Relaxed surfaces of NiTeGeO6 (P312)

Miller indices refer to the conventional cell with roughly a = 5.0 Å, c = 4.4 Å. A slab's termination, or an adsorbate's site, needn't be the most stable one. Unless it was free, the lattice is the bulk crystal's, which may come from another functional.

A (0001) slab (8 Ge, 8 Ni, 48 O and 8 Te atoms), relaxed in r2SCAN+U:
72
Lattice="4.9697 0 0 0 8.6078 0 0 0 32.0862" pbc="T T F"
Ni 4.958 8.6 7.744
O 0.914 1.565 8.272
O 3.452 2.652 8.274
O 0.623 4.275 8.292
O 3.411 5.993 8.268
O 0.951 7.057 8.27
O 3.136 8.593 8.265
Ge 4.951 2.904 9.32
Te 4.948 5.703 9.321
Te 2.513 1.469 9.38
Ge 2.51 7.141 9.377
O 4.145 1.499 10.397
O 1.574 2.798 10.38
O 4.199 4.284 10.405
O 1.612 5.835 10.37
O 4.114 7.122 10.388
O 1.761 8.588 10.354
Ni 2.477 4.313 11.581
Ni 0.006 8.599 11.607
O 0.869 1.539 12.776
O 3.384 2.78 12.773
O 0.717 4.284 12.772
O 3.349 5.85 12.775
O 0.905 7.087 12.777
O 3.197 8.586 12.777
Te 2.485 1.435 13.818
Ge 4.969 2.869 13.809
Te 4.969 5.738 13.811
Ge 2.485 7.173 13.819
O 4.248 4.282 14.848
O 4.107 1.539 14.852
O 1.582 2.787 14.851
O 1.618 5.842 14.852
O 4.071 7.089 14.853
O 1.766 8.587 14.856
Ni 0.002 0 16.046
Ni 2.483 4.304 16.041
O 0.867 1.538 17.234
O 3.384 2.785 17.234
O 0.719 4.284 17.23
O 3.348 5.843 17.235
O 0.902 7.091 17.235
O 3.206 8.586 17.239
Te 2.486 1.434 18.275
Ge 0 2.869 18.267
Te 0 5.739 18.268
Ge 2.486 7.173 18.278
O 4.105 1.546 19.312
O 1.58 2.783 19.309
O 4.257 4.282 19.31
O 1.616 5.843 19.311
O 4.07 7.084 19.313
O 1.768 8.588 19.314
Ni 0.008 0.009 20.505
Ni 2.479 4.295 20.479
O 0.873 1.531 21.716
O 3.341 2.818 21.698
O 0.724 4.285 21.732
O 3.309 5.802 21.689
O 0.911 7.102 21.706
O 3.256 8.588 21.682
Ge 4.944 2.837 22.71
Te 4.942 5.773 22.706
Te 2.507 1.399 22.765
Ge 2.504 7.207 22.766
O 4.044 1.689 23.819
O 1.534 2.753 23.816
O 4.319 4.289 23.822
O 1.571 5.869 23.815
O 4.003 6.956 23.812
O 1.862 8.579 23.795
Ni 2.496 4.296 24.342

A (0001) slab (4 Ge, 4 Ni, 24 O and 4 Te atoms, net moment 0.3 μB), relaxed in r2SCAN+U with the first 18 atoms held:
36
Lattice="4.9697 0 0 -2.4848 4.3039 0 0 0 30.8959" pbc="T T F"
O 0.865 1.54 11.587
O -1.584 2.785 11.587
O 0.719 4.283 11.587
Te 2.485 1.435 12.625
Ge 0 2.869 12.625
O -0.865 1.54 13.662
O 1.584 2.785 13.662
O -0.719 4.283 13.662
Ni 0 0 14.853
O 0.865 1.54 16.043
O -1.584 2.785 16.043
O 0.719 4.283 16.043
Te 2.485 1.435 17.081
Ge 0 2.869 17.081
O -0.865 1.54 18.119
O 1.584 2.785 18.119
O -0.719 4.283 18.119
Ni 0 0 19.309
O 0.882 1.587 7.152
O -1.552 2.746 7.152
O 0.669 4.275 7.152
Te 2.485 1.435 8.127
Ge 0 2.869 8.126
O -0.854 1.506 9.231
O 1.608 2.811 9.231
O -0.754 4.291 9.231
Ni 0 0 10.302
O 0.806 1.507 20.585
O -1.583 2.853 20.585
O 0.777 4.248 20.585
Te 2.485 1.435 21.56
Ge 0 2.869 21.591
O -0.89 1.624 22.725
O 1.523 2.721 22.725
O -0.633 4.262 22.725
Ni 0 0 23.253
